Relaxed structures from a DFT study of CH3CH2I adsorbed on Ru(0001) precovered with 1.9 (EtCp) per nm²

They can include metastable forms and reference structures, such as a clean host or a free molecule. Learned potentials proposed many of the starting structures, and made any amorphous part.

A slab (C23H32IRu100), relaxed in rev-vdW-DF2 with the first 50 atoms held:
156
Lattice="13.5531 0 0 -6.7765 11.7373 0 0 0 25" pbc="T T F"
Ru 0 1.565 6
Ru 2.711 1.565 6
Ru 5.421 1.565 6
Ru 8.132 1.565 6
Ru 10.842 1.565 6
Ru -1.355 3.912 6
Ru 1.355 3.912 6
Ru 4.066 3.912 6
Ru 6.777 3.912 6
Ru 9.487 3.912 6
Ru -2.711 6.26 6
Ru 0 6.26 6
Ru 2.711 6.26 6
Ru 5.421 6.26 6
Ru 8.132 6.26 6
Ru -4.066 8.607 6
Ru -1.355 8.607 6
Ru 1.355 8.607 6
Ru 4.066 8.607 6
Ru 6.776 8.607 6
Ru -5.421 10.955 6
Ru -2.711 10.955 6
Ru 0 10.955 6
Ru 2.711 10.955 6
Ru 5.421 10.955 6
Ru 1.355 0.782 8.138
Ru 4.066 0.782 8.138
Ru 6.777 0.782 8.138
Ru 9.487 0.782 8.138
Ru 12.198 0.782 8.138
Ru 0 3.13 8.138
Ru 2.711 3.13 8.138
Ru 5.421 3.13 8.138
Ru 8.132 3.13 8.138
Ru 10.843 3.13 8.138
Ru -1.355 5.477 8.138
Ru 1.355 5.477 8.138
Ru 4.066 5.477 8.138
Ru 6.777 5.477 8.138
Ru 9.487 5.477 8.138
Ru -2.711 7.825 8.138
Ru 0 7.825 8.138
Ru 2.711 7.825 8.138
Ru 5.421 7.825 8.138
Ru 8.132 7.825 8.138
Ru -4.066 10.172 8.138
Ru -1.355 10.172 8.138
Ru 1.355 10.172 8.138
Ru 4.066 10.172 8.138
Ru 6.777 10.172 8.138
Ru 8.131 6.262 10.244
Ru 0 1.565 10.276
Ru 2.716 1.563 10.277
Ru 5.413 1.569 10.256
Ru 8.136 1.571 10.275
Ru 10.848 1.565 10.268
Ru -1.37 3.917 10.271
Ru 1.356 3.923 10.28
Ru 4.071 3.904 10.303
Ru 6.781 3.913 10.267
Ru 9.491 3.917 10.294
Ru -2.715 6.261 10.275
Ru 0.003 6.26 10.264
Ru 2.708 6.264 10.273
Ru 5.418 6.261 10.272
Ru -4.06 8.609 10.262
Ru -1.356 8.61 10.294
Ru 1.361 8.599 10.276
Ru 4.057 8.609 10.259
Ru 6.777 8.615 10.261
Ru -5.411 10.961 10.288
Ru -2.709 10.952 10.263
Ru -0.005 10.958 10.286
Ru 2.713 10.951 10.261
Ru 5.426 10.959 10.272
Ru 1.347 0.736 12.323
Ru 6.806 0.77 12.335
Ru 9.525 0.792 12.319
Ru 12.197 0.798 12.334
Ru 8.164 3.121 12.337
Ru 10.83 3.085 12.326
Ru -1.34 5.49 12.312
Ru 1.348 5.514 12.34
Ru 4.074 5.471 12.318
Ru 6.768 5.478 12.319
Ru 0.013 7.821 12.33
Ru 5.422 7.813 12.348
Ru 8.15 7.83 12.334
Ru -4.089 10.195 12.332
Ru -1.345 10.152 12.328
Ru 1.333 10.161 12.315
Ru 4.048 10.196 12.349
Ru 6.812 10.204 12.333
Ru 4.07 0.779 12.447
Ru -0.025 3.132 12.353
Ru 5.423 3.139 12.388
Ru 2.682 3.155 12.351
Ru 9.492 5.453 12.427
Ru -2.681 7.824 12.433
Ru 2.719 7.817 12.478
C 6.598 2.219 14.397
C 8.552 7.627 14.439
C 5.238 9.185 14.381
C 5.188 0.356 14.522
C 6.594 0.766 14.464
C 4.363 1.532 14.547
C 5.24 2.737 14.517
C 10.035 5.749 14.549
C 8.65 6.158 14.464
C -2.716 7 14.525
C 5.041 7.75 14.476
C -3.613 8.122 14.491
C 3.947 9.854 14.469
C 3.584 7.532 14.593
C 2.92 8.8 14.623
H 7.474 2.811 14.701
I 1.124 3.485 14.716
H 6.176 9.688 14.656
H 7.836 5.526 14.836
H 0.481 7.363 14.831
H 1.033 9.836 14.76
H 7.398 0.205 14.943
H -3.366 9.11 14.885
H -1.904 11.12 14.903
H 3.387 1.546 15.028
H -2.056 4.241 15.019
H 3.164 6.625 15.028
H -1.721 7.044 14.968
H 5.758 7.088 14.965
H 7.77 8.138 15.01
H 3.839 10.814 14.983
H 12.364 1.248 15.051
H 4.007 4.404 15.103
H 9.826 3.699 15.154
H 5.741 4.701 15.193
H 1.296 0.779 15.25
C 4.966 3.941 15.394
C 10.492 4.556 15.357
C 1.642 9.123 15.359
C 0.773 7.933 15.736
C 0.781 1.499 15.905
C -0.693 1.247 16.043
H -0.142 8.267 16.249
H 1.928 9.678 16.275
H 1.305 7.236 16.402
H 12.682 0.252 16.49
H 12.365 1.998 16.677
H 1.324 1.672 16.843
C 4.948 3.596 16.89
C 10.52 4.859 16.863
H 4.152 2.869 17.119
H -2.339 5.682 17.09
H 5.905 3.153 17.206
H 9.522 5.151 17.224
H 10.844 3.976 17.435
H 4.769 4.496 17.498

A slab (C23H32IRu100), relaxed in rev-vdW-DF2 with the first 50 atoms held:
156
Lattice="13.5531 0 0 -6.7765 11.7373 0 0 0 25" pbc="T T F"
Ru 0 1.565 6
Ru 2.711 1.565 6
Ru 5.421 1.565 6
Ru 8.132 1.565 6
Ru 10.842 1.565 6
Ru -1.355 3.912 6
Ru 1.355 3.912 6
Ru 4.066 3.912 6
Ru 6.777 3.912 6
Ru 9.487 3.912 6
Ru -2.711 6.26 6
Ru 0 6.26 6
Ru 2.711 6.26 6
Ru 5.421 6.26 6
Ru 8.132 6.26 6
Ru -4.066 8.607 6
Ru -1.355 8.607 6
Ru 1.355 8.607 6
Ru 4.066 8.607 6
Ru 6.776 8.607 6
Ru -5.421 10.955 6
Ru -2.711 10.955 6
Ru 0 10.955 6
Ru 2.711 10.955 6
Ru 5.421 10.955 6
Ru 1.355 0.782 8.138
Ru 4.066 0.782 8.138
Ru 6.777 0.782 8.138
Ru 9.487 0.782 8.138
Ru 12.198 0.782 8.138
Ru 0 3.13 8.138
Ru 2.711 3.13 8.138
Ru 5.421 3.13 8.138
Ru 8.132 3.13 8.138
Ru 10.843 3.13 8.138
Ru -1.355 5.477 8.138
Ru 1.355 5.477 8.138
Ru 4.066 5.477 8.138
Ru 6.777 5.477 8.138
Ru 9.487 5.477 8.138
Ru -2.711 7.825 8.138
Ru 0 7.825 8.138
Ru 2.711 7.825 8.138
Ru 5.421 7.825 8.138
Ru 8.132 7.825 8.138
Ru -4.066 10.172 8.138
Ru -1.355 10.172 8.138
Ru 1.355 10.172 8.138
Ru 4.066 10.172 8.138
Ru 6.777 10.172 8.138
Ru 0.004 1.571 10.282
Ru 2.713 1.559 10.282
Ru 5.42 1.558 10.269
Ru 8.14 1.567 10.277
Ru 10.848 1.567 10.277
Ru -1.356 3.913 10.255
Ru 1.353 3.905 10.28
Ru 4.067 3.907 10.265
Ru 6.778 3.916 10.266
Ru 9.494 3.915 10.279
Ru -2.709 6.255 10.263
Ru 0.006 6.255 10.273
Ru 2.704 6.265 10.272
Ru 5.42 6.262 10.269
Ru 8.14 6.261 10.267
Ru -4.071 8.6 10.273
Ru -1.355 8.605 10.292
Ru 1.356 8.608 10.259
Ru 4.06 8.605 10.292
Ru 6.768 8.613 10.271
Ru -5.428 10.956 10.252
Ru -2.711 10.957 10.262
Ru -0.003 10.963 10.273
Ru 2.707 10.953 10.255
Ru 5.427 10.953 10.276
Ru 1.354 0.778 12.33
Ru 9.476 0.792 12.317
Ru -0.026 3.126 12.338
Ru 2.661 3.098 12.319
Ru 8.185 3.103 12.315
Ru 10.861 3.124 12.336
Ru -1.35 5.449 12.32
Ru 4.072 5.497 12.348
Ru -2.685 7.834 12.313
Ru -0.022 7.836 12.313
Ru 5.43 7.856 12.314
Ru -1.35 10.144 12.312
Ru -4.095 10.183 12.313
Ru 1.357 10.18 12.313
Ru 6.822 10.179 12.34
Ru 4.054 0.76 12.446
Ru 6.787 0.766 12.401
Ru 12.216 0.795 12.37
Ru 5.395 3.119 12.353
Ru 1.339 5.472 12.402
Ru 6.798 5.459 12.353
Ru 9.509 5.471 12.445
Ru 2.699 7.83 12.439
Ru 8.141 7.837 12.399
Ru 4.064 10.18 12.361
C 6.271 0.529 14.524
C 4.181 1.599 14.54
C 6.5 1.952 14.458
C 5.214 2.652 14.457
C 2.472 5.123 14.461
C 8.708 5.167 14.535
C 7.281 5.54 14.457
C 3.733 5.871 14.45
C 1.369 6.048 14.533
C 7.249 7.005 14.457
C 3.357 7.297 14.527
C 8.598 7.513 14.524
C 4.807 0.309 14.588
C 9.516 6.351 14.586
C 1.927 7.418 14.586
I 5.019 11.203 14.698
H 7.431 2.424 14.783
H 2.398 4.083 14.788
H 6.38 7.581 14.783
H 3.184 1.781 14.95
H 9.044 4.212 14.945
H 4.022 8.062 14.936
H -2.097 9.922 14.94
H 9.336 0.591 15.04
H 5.085 3.582 15.014
H 6.539 4.967 15.017
H 4.597 5.511 15.014
H 0.408 5.797 14.986
H -2.134 7.3 14.957
H -4.705 8.472 14.983
H 0.165 8.607 14.959
H 0.195 11.57 14.991
H -2.117 5.538 15.097
H 1.687 9.497 15.066
H -3.629 10.788 15.108
H 10.935 2.534 15.283
C -2.721 6.435 15.325
C 1.21 8.531 15.316
C -2.547 10.859 15.322
C 10.12 0.607 15.815
C 10.603 1.983 16.182
H 9.787 2.564 16.649
H 3.092 11.689 16.659
C -2.929 6.561 16.842
C 1.221 8.312 16.837
C -2.313 10.961 16.838
H 11.438 1.952 16.898
H 0.737 7.359 17.102
H -3.519 7.458 17.088
H -1.239 11.02 17.07
H 3.981 0.123 17.249
H 10.087 5.686 17.239
H 2.252 8.283 17.223
H -1.963 6.637 17.364
H 0.681 9.121 17.353
H -2.724 10.082 17.356
